Relaxed structures from a DFT study of B on C's site next to a vacancy of Si in SiC (P63mc); 4H polytype, on the Si site with 4 C at 1.88 to 1.89 Å and the C site with 4 Si at 1.88 to 1.90 Å

They can include metastable forms, forms that only their symmetry keeps from distorting, and reference structures, such as a clean host or a free molecule. Many lattices were held, and may come from another functional. Learned potentials proposed many of the starting structures, and made any amorphous part.

A supercell with the defect (1 B, 79 C and 79 Si atoms, charge -3), relaxed in r2SCAN:
159
Lattice="-6.1558 10.6622 0 7.6948 -2.6655 -10.0772 -12.3116 -5.3311 0" pbc="T T T"
Si -0.025 5.315 -10.075
Si -1.561 2.594 -10.025
Si -3.152 5.342 -10.025
C -6.155 -5.329 -8.198
C -3.073 -5.33 -8.195
C -7.693 -2.661 -8.194
C -4.613 -2.66 -8.194
C -1.533 -2.661 -8.184
C 1.539 -2.659 -8.183
C 4.615 -2.665 -8.19
C -9.231 0.003 -8.196
C -6.144 0.013 -8.202
C -3.072 0.005 -8.19
C 0.005 0 -8.182
C 3.077 0.003 -8.192
C -10.773 2.662 -8.193
C -7.681 2.67 -8.203
C 1.543 2.665 -8.185
C -6.15 5.336 -8.19
C -0.004 5.327 -8.184
C -1.515 2.648 -8.139
C -3.082 5.359 -8.141
C -4.58 2.688 -8.036
Si -4.611 -6.22 -7.57
Si -3.075 -3.552 -7.566
Si 0 -3.565 -7.56
Si -6.15 -3.547 -7.57
Si -7.675 -0.87 -7.575
Si -4.611 -0.869 -7.573
Si -1.548 -0.881 -7.56
Si 1.536 -0.889 -7.555
Si 4.616 -0.889 -7.569
Si -9.211 1.786 -7.574
Si -6.095 1.813 -7.596
Si -3.105 1.797 -7.557
Si 3.084 1.783 -7.559
Si -7.676 4.438 -7.572
Si -4.615 4.41 -7.557
Si -1.551 4.435 -7.551
Si 1.542 4.446 -7.56
Si 0 7.106 -7.559
Si 0.006 1.774 -7.536
Si -3.082 7.113 -7.54
C -7.703 -6.222 -5.687
C -9.23 -3.553 -5.666
C -6.156 -3.553 -5.683
C -3.08 -3.554 -5.67
C -10.772 -0.888 -5.661
C -7.694 -0.884 -5.678
C -4.616 -0.882 -5.671
C -1.538 -0.891 -5.657
C 1.536 -0.888 -5.664
C -12.314 1.778 -5.666
C -9.232 1.777 -5.677
C -6.168 1.77 -5.661
C -10.775 4.442 -5.683
C -7.691 4.441 -5.671
C -6.159 7.112 -5.658
C -3.081 7.12 -5.651
C -3.052 1.762 -5.633
C 0.014 1.774 -5.643
C -1.541 4.442 -5.649
C -4.619 4.473 -5.634
Si -6.167 -5.336 -5.058
Si -4.614 2.668 -5.076
Si -10.763 -2.666 -5.028
Si -7.687 -2.658 -5.044
Si -4.621 -2.659 -5.049
Si -1.543 -2.668 -5.037
Si -12.314 0.003 -5.032
Si -9.228 0.004 -5.041
Si -6.157 0.01 -5.044
Si -3.076 0.001 -5.031
Si 0 -0.003 -5.029
Si 3.078 -0.002 -5.039
Si -13.854 2.672 -5.034
Si -10.765 2.667 -5.044
Si -7.687 2.661 -5.044
Si -1.536 2.658 -5.027
Si -9.231 5.324 -5.05
Si -6.154 5.333 -5.031
Si -3.086 5.338 -5.027
Si -4.621 7.999 -5.031
C -9.241 -5.338 -3.171
C -7.687 -2.656 -3.174
C -4.628 -2.668 -3.174
C -9.232 0.001 -3.153
C -6.155 -0.001 -3.151
C -13.858 2.666 -3.166
C -10.761 2.667 -3.173
C -7.694 2.666 -3.152
C -4.615 2.665 -3.159
C -12.352 5.309 -3.208
C -9.241 5.321 -3.175
C -10.765 -2.666 -3.143
C -12.309 0.004 -3.145
C -3.084 -0.013 -3.139
C -0.004 -0.005 -3.143
C -1.533 2.665 -3.138
C -6.169 5.332 -3.139
C -3.075 5.334 -3.138
C -7.707 7.989 -3.144
C -4.625 7.995 -3.145
Si -10.834 6.182 -2.563
Si -10.761 -4.45 -2.507
Si -7.699 -4.437 -2.487
Si -12.305 -1.774 -2.511
Si -9.218 -1.78 -2.506
Si -6.158 -1.782 -2.515
Si -3.101 -1.796 -2.511
Si -13.847 0.903 -2.505
Si -10.768 0.902 -2.507
Si -7.693 0.889 -2.519
Si -4.621 0.89 -2.523
Si -1.544 0.882 -2.514
Si -12.308 3.549 -2.486
Si -6.155 3.55 -2.523
Si -15.382 3.559 -2.52
Si -9.237 3.552 -2.516
Si -3.08 3.554 -2.521
Si -7.721 6.207 -2.511
Si -4.622 6.217 -2.515
Si -6.165 8.878 -2.512
C -12.282 3.417 -0.705
C -13.962 6.314 -0.707
C -10.793 -4.455 -0.619
C -12.312 -1.778 -0.621
C -9.236 -1.752 -0.616
C -6.183 -1.737 -0.622
C -13.863 0.881 -0.618
C -10.752 0.874 -0.616
C -7.691 0.891 -0.622
C -4.622 0.891 -0.623
C -1.552 0.882 -0.621
C -9.209 3.509 -0.622
C -3.082 3.549 -0.624
C -15.385 3.558 -0.632
C -6.153 3.551 -0.623
B -10.804 6.197 -0.615
C -7.714 6.203 -0.615
C -4.623 6.219 -0.622
C -9.257 8.873 -0.615
C -6.171 8.874 -0.62
Si -10.761 -2.67 -0.01
Si -7.699 -2.705 -0.023
Si -12.307 0.012 -0.01
Si -9.235 -0.001 0
Si -6.167 0.005 0
Si -3.091 -0.01 -0.002
Si -0.005 -0.005 -0.003
Si -16.916 2.675 -0.008
Si -13.792 2.712 -0.029
Si -10.806 2.682 -0.023
Si -7.693 2.654 0
Si -4.618 2.665 -0.003
Si -1.538 2.664 -0.007
Si -6.165 5.329 0
Si -3.076 5.333 -0.006
Si -15.324 5.359 -0.029
